Relaxed structures: Fm-3m Al(111) on I4/m Ti5Te4(110)

24 cells of Al(111) on 6 of Ti5Te4(110), with [01-1] along [001]; the film is strained by −0.3% and −1.8% in the plane and +1.0% along its normal. The learned potential PET-MAD placed the film on the substrate, for up to three pairs of terminations. DFT then relaxed up to 6 Å on each side of the interface, with the rest of the substrate held and the rest of the film rigid, and the same atoms of each slab alone.

The interface (Al144Te48Ti60), relaxed in r2SCAN+rVV10:
252
Lattice="11.213 0 0 0 14.357 0 0 0 40.32" pbc="T T F"
Te 1.868 5.594 7.127
Te 5.606 5.594 7.127
Te 9.343 5.594 7.127
Te -0.001 12.772 7.127
Te 3.737 12.772 7.127
Te 7.474 12.772 7.127
Ti 1.867 0.383 7.651
Ti 5.604 0.383 7.651
Ti 9.342 0.383 7.651
Ti 3.735 7.562 7.651
Ti 7.473 7.562 7.651
Ti 11.211 7.562 7.651
Te -0.001 2.398 7.909
Te 3.737 2.398 7.909
Te 7.474 2.398 7.909
Te 1.868 9.577 7.909
Te 5.606 9.577 7.909
Te 9.343 9.577 7.909
Ti 0.001 4.888 9.1
Ti 3.739 4.888 9.1
Ti 7.476 4.888 9.1
Ti 1.87 12.067 9.1
Ti 5.607 12.067 9.1
Ti 9.345 12.067 9.1
Ti 1.868 7.144 9.614
Ti 5.606 7.144 9.614
Ti 9.343 7.144 9.614
Ti -0.001 14.322 9.614
Ti 3.737 14.322 9.614
Ti 7.475 14.322 9.614
Ti 1.87 2.22 9.984
Ti 5.607 2.22 9.984
Ti 9.345 2.22 9.984
Ti 0.001 9.398 9.984
Ti 3.738 9.398 9.984
Ti 7.476 9.398 9.984
Te 1.868 4.724 11.16
Te 5.606 4.724 11.16
Te 9.344 4.724 11.16
Te 0 11.903 11.16
Te 3.737 11.903 11.16
Te 7.475 11.903 11.16
Ti 0 6.724 11.775
Ti 3.738 6.724 11.775
Ti 7.475 6.724 11.775
Ti 1.869 13.902 11.775
Ti 5.606 13.902 11.775
Ti 9.344 13.902 11.775
Te 0 1.59 11.976
Te 3.738 1.59 11.976
Te 7.475 1.59 11.976
Te 1.869 8.768 11.976
Te 5.606 8.768 11.976
Te 9.344 8.768 11.976
Te 0 5.589 14.308
Te 3.738 5.589 14.308
Te 7.475 5.589 14.308
Te 1.869 12.767 14.308
Te 5.606 12.767 14.308
Te 9.344 12.767 14.308
Ti 0 0.454 14.509
Ti 3.738 0.454 14.509
Ti 7.475 0.454 14.509
Ti 1.869 7.633 14.509
Ti 5.606 7.633 14.509
Ti 9.344 7.633 14.509
Te 1.866 2.427 15.107
Te 5.614 2.427 15.12
Te 9.34 2.429 15.131
Te 3.742 9.606 15.109
Te 7.479 9.607 15.132
Te 11.205 9.606 15.119
Ti 1.853 4.969 16.292
Ti 5.643 4.976 16.289
Ti 9.325 4.985 16.288
Ti 3.758 12.149 16.293
Ti 7.491 12.164 16.289
Ti 11.177 12.154 16.289
Ti 3.748 7.157 16.725
Ti 7.476 7.16 16.724
Ti 11.204 7.162 16.722
Ti 1.861 14.335 16.725
Ti 5.615 14.34 16.722
Ti 9.342 14.34 16.724
Ti 0.023 2.23 17.134
Ti 3.726 2.202 17.117
Ti 1.878 9.379 17.116
Ti 5.584 9.412 17.138
Ti 7.464 2.245 17.157
Ti 9.358 9.423 17.155
Te 3.753 4.733 18.276
Te 11.196 4.771 18.323
Te 1.856 11.909 18.274
Te 5.624 11.954 18.331
Te 7.481 4.789 18.374
Te 9.338 11.967 18.37
Te 9.37 1.602 19.032
Te 7.455 8.78 19.029
Te 1.879 1.554 19.087
Te 5.572 1.572 19.063
Ti 1.903 6.614 19.136
Te 0.034 8.748 19.067
Te 3.726 8.735 19.085
Ti 3.698 13.793 19.146
Ti 5.567 6.651 19.234
Ti 9.349 6.718 19.245
Ti 0.042 13.823 19.226
Ti 7.476 13.904 19.243
Al 3.498 5.345 21.292
Al 2.057 12.526 21.287
Al 0.679 5.295 21.41
Al 4.866 12.465 21.436
Al 9.085 0.402 21.613
Al 6.256 5.225 21.583
Al 9.091 5.212 21.616
Al 7.679 7.576 21.607
Al 7.675 12.391 21.616
Al 10.511 12.408 21.572
Al 0.637 0.507 21.738
Al 3.496 0.51 21.722
Al 6.32 0.452 21.688
Al 4.866 2.912 21.72
Al 10.494 2.898 21.745
Al 2.088 2.956 21.693
Al 10.441 7.638 21.698
Al 2.06 7.688 21.719
Al 4.917 7.682 21.738
Al 0.687 10.093 21.718
Al 3.462 10.13 21.696
Al 6.273 10.074 21.749
Al 7.682 2.871 21.777
Al 9.083 10.053 21.775
Al 2.074 4.498 23.93
Al 3.475 6.848 23.946
Al 3.478 11.675 23.933
Al 2.077 14.027 23.945
Al 0.67 2.091 24.025
Al 3.479 2.088 24.023
Al 6.287 2.078 24.021
Al 9.081 2.069 24.011
Al 4.879 4.486 23.96
Al 7.683 4.477 24.001
Al 10.481 4.483 23.98
Al 0.674 6.849 23.959
Al 6.281 6.851 23.985
Al 9.079 6.85 23.989
Al 7.683 9.247 24.01
Al 2.073 9.265 24.023
Al 4.882 9.269 24.025
Al 10.478 9.258 24.023
Al 0.673 11.665 23.957
Al 6.285 11.661 23.983
Al 9.082 11.656 24
Al 4.878 14.028 23.962
Al 7.686 14.029 23.988
Al 10.485 14.03 23.983
Al 2.075 1.288 26.32
Al 4.879 1.288 26.32
Al 7.682 1.288 26.32
Al 10.485 1.288 26.32
Al 0.674 3.681 26.32
Al 3.477 3.681 26.32
Al 6.28 3.681 26.32
Al 9.083 3.681 26.32
Al 2.075 6.074 26.32
Al 4.879 6.074 26.32
Al 7.682 6.074 26.32
Al 10.485 6.074 26.32
Al 0.674 8.467 26.32
Al 3.477 8.467 26.32
Al 6.28 8.467 26.32
Al 9.083 8.467 26.32
Al 2.075 10.86 26.32
Al 4.879 10.86 26.32
Al 7.682 10.86 26.32
Al 10.485 10.86 26.32
Al 0.674 13.253 26.32
Al 3.477 13.253 26.32
Al 6.28 13.253 26.32
Al 9.083 13.253 26.32
Al 0.674 0.491 28.64
Al 3.477 0.491 28.64
Al 6.28 0.491 28.64
Al 9.083 0.491 28.64
Al 2.075 2.884 28.64
Al 4.879 2.884 28.64
Al 7.682 2.884 28.64
Al 10.485 2.884 28.64
Al 0.674 5.276 28.64
Al 3.477 5.276 28.64
Al 6.28 5.276 28.64
Al 9.083 5.276 28.64
Al 2.075 7.669 28.64
Al 4.879 7.669 28.64
Al 7.682 7.669 28.64
Al 10.485 7.669 28.64
Al 0.674 10.062 28.64
Al 3.477 10.062 28.64
Al 6.28 10.062 28.64
Al 9.083 10.062 28.64
Al 2.075 12.455 28.64
Al 4.879 12.455 28.64
Al 7.682 12.455 28.64
Al 10.485 12.455 28.64
Al 0.677 2.097 30.954
Al 3.48 2.097 30.954
Al 6.283 2.097 30.954
Al 9.086 2.097 30.954
Al 2.078 4.49 30.954
Al 4.881 4.49 30.954
Al 7.685 4.49 30.954
Al 10.488 4.49 30.954
Al 0.677 6.883 30.954
Al 3.48 6.883 30.954
Al 6.283 6.883 30.954
Al 9.086 6.883 30.954
Al 2.078 9.276 30.954
Al 4.881 9.276 30.954
Al 7.685 9.276 30.954
Al 10.488 9.276 30.954
Al 0.677 11.669 30.954
Al 3.48 11.669 30.954
Al 6.283 11.669 30.954
Al 9.086 11.669 30.954
Al 2.078 14.061 30.954
Al 4.881 14.061 30.954
Al 7.685 14.061 30.954
Al 10.488 14.061 30.954
Al 2.076 1.304 33.288
Al 4.88 1.304 33.288
Al 7.683 1.304 33.288
Al 10.486 1.304 33.288
Al 0.675 3.697 33.288
Al 3.478 3.697 33.288
Al 6.281 3.697 33.288
Al 9.085 3.697 33.288
Al 2.076 6.09 33.288
Al 4.88 6.09 33.288
Al 7.683 6.09 33.288
Al 10.486 6.09 33.288
Al 0.675 8.483 33.288
Al 3.478 8.483 33.288
Al 6.281 8.483 33.288
Al 9.085 8.483 33.288
Al 2.076 10.875 33.288
Al 4.88 10.875 33.288
Al 7.683 10.875 33.288
Al 10.486 10.875 33.288
Al 0.675 13.268 33.288
Al 3.478 13.268 33.288
Al 6.281 13.268 33.288
Al 9.085 13.268 33.288

The strained slab of Fm-3m Al(111) alone (Al144), relaxed in r2SCAN+rVV10:
144
Lattice="11.213 0 0 0 14.357 0 0 0 25.6" pbc="T T F"
Al 0.675 0.484 6.993
Al 3.479 0.484 6.993
Al 6.282 0.484 6.993
Al 9.085 0.484 6.993
Al 2.077 2.877 6.993
Al 4.88 2.877 6.993
Al 7.683 2.877 6.993
Al 10.487 2.877 6.993
Al 0.675 5.269 6.993
Al 3.479 5.269 6.993
Al 6.282 5.269 6.993
Al 9.085 5.269 6.993
Al 2.077 7.662 6.993
Al 4.88 7.662 6.993
Al 7.683 7.662 6.993
Al 10.487 7.662 6.993
Al 0.675 10.055 6.993
Al 3.479 10.055 6.993
Al 6.282 10.055 6.993
Al 9.085 10.055 6.993
Al 2.077 12.448 6.993
Al 4.88 12.448 6.993
Al 7.683 12.448 6.993
Al 10.487 12.448 6.993
Al 0.677 2.084 9.327
Al 3.481 2.084 9.327
Al 6.284 2.084 9.327
Al 9.087 2.084 9.327
Al 2.079 4.477 9.327
Al 4.882 4.477 9.327
Al 7.685 4.477 9.327
Al 10.489 4.477 9.327
Al 0.677 6.87 9.327
Al 3.481 6.87 9.327
Al 6.284 6.87 9.327
Al 9.087 6.87 9.327
Al 2.079 9.262 9.327
Al 4.882 9.262 9.327
Al 7.685 9.262 9.327
Al 10.489 9.262 9.327
Al 0.677 11.655 9.327
Al 3.481 11.655 9.327
Al 6.284 11.655 9.327
Al 9.087 11.655 9.327
Al 2.079 14.048 9.327
Al 4.882 14.048 9.327
Al 7.685 14.048 9.327
Al 10.489 14.048 9.327
Al 2.076 1.298 11.64
Al 4.879 1.298 11.64
Al 7.683 1.298 11.64
Al 10.486 1.298 11.64
Al 0.674 3.691 11.64
Al 3.478 3.691 11.64
Al 6.281 3.691 11.64
Al 9.084 3.691 11.64
Al 2.076 6.083 11.64
Al 4.879 6.083 11.64
Al 7.683 6.083 11.64
Al 10.486 6.083 11.64
Al 0.674 8.476 11.64
Al 3.478 8.476 11.64
Al 6.281 8.476 11.64
Al 9.084 8.476 11.64
Al 2.076 10.869 11.64
Al 4.879 10.869 11.64
Al 7.683 10.869 11.64
Al 10.486 10.869 11.64
Al 0.674 13.262 11.64
Al 3.478 13.262 11.64
Al 6.281 13.262 11.64
Al 9.084 13.262 11.64
Al 0.674 0.5 13.96
Al 3.478 0.5 13.96
Al 6.281 0.5 13.96
Al 9.084 0.5 13.96
Al 2.076 2.893 13.96
Al 4.879 2.893 13.96
Al 7.683 2.893 13.96
Al 10.486 2.893 13.96
Al 0.674 5.286 13.96
Al 3.478 5.286 13.96
Al 6.281 5.286 13.96
Al 9.084 5.286 13.96
Al 2.076 7.679 13.96
Al 4.879 7.679 13.96
Al 7.683 7.679 13.96
Al 10.486 7.679 13.96
Al 0.674 10.071 13.96
Al 3.478 10.071 13.96
Al 6.281 10.071 13.96
Al 9.084 10.071 13.96
Al 2.076 12.464 13.96
Al 4.879 12.464 13.96
Al 7.683 12.464 13.96
Al 10.486 12.464 13.96
Al 0.677 2.107 16.273
Al 3.481 2.107 16.273
Al 6.284 2.107 16.273
Al 9.087 2.107 16.273
Al 2.079 4.5 16.273
Al 4.882 4.5 16.273
Al 7.686 4.5 16.273
Al 10.489 4.5 16.273
Al 0.677 6.892 16.273
Al 3.481 6.892 16.273
Al 6.284 6.892 16.273
Al 9.087 6.892 16.273
Al 2.079 9.285 16.273
Al 4.882 9.285 16.273
Al 7.686 9.285 16.273
Al 10.489 9.285 16.273
Al 0.677 11.678 16.273
Al 3.481 11.678 16.273
Al 6.284 11.678 16.273
Al 9.087 11.678 16.273
Al 2.079 14.071 16.273
Al 4.882 14.071 16.273
Al 7.686 14.071 16.273
Al 10.489 14.071 16.273
Al 2.077 1.314 18.607
Al 4.88 1.314 18.607
Al 7.684 1.314 18.607
Al 10.487 1.314 18.607
Al 0.676 3.706 18.607
Al 3.479 3.706 18.607
Al 6.282 3.706 18.607
Al 9.085 3.706 18.607
Al 2.077 6.099 18.607
Al 4.88 6.099 18.607
Al 7.684 6.099 18.607
Al 10.487 6.099 18.607
Al 0.676 8.492 18.607
Al 3.479 8.492 18.607
Al 6.282 8.492 18.607
Al 9.085 8.492 18.607
Al 2.077 10.885 18.607
Al 4.88 10.885 18.607
Al 7.684 10.885 18.607
Al 10.487 10.885 18.607
Al 0.676 13.278 18.607
Al 3.479 13.278 18.607
Al 6.282 13.278 18.607
Al 9.085 13.278 18.607
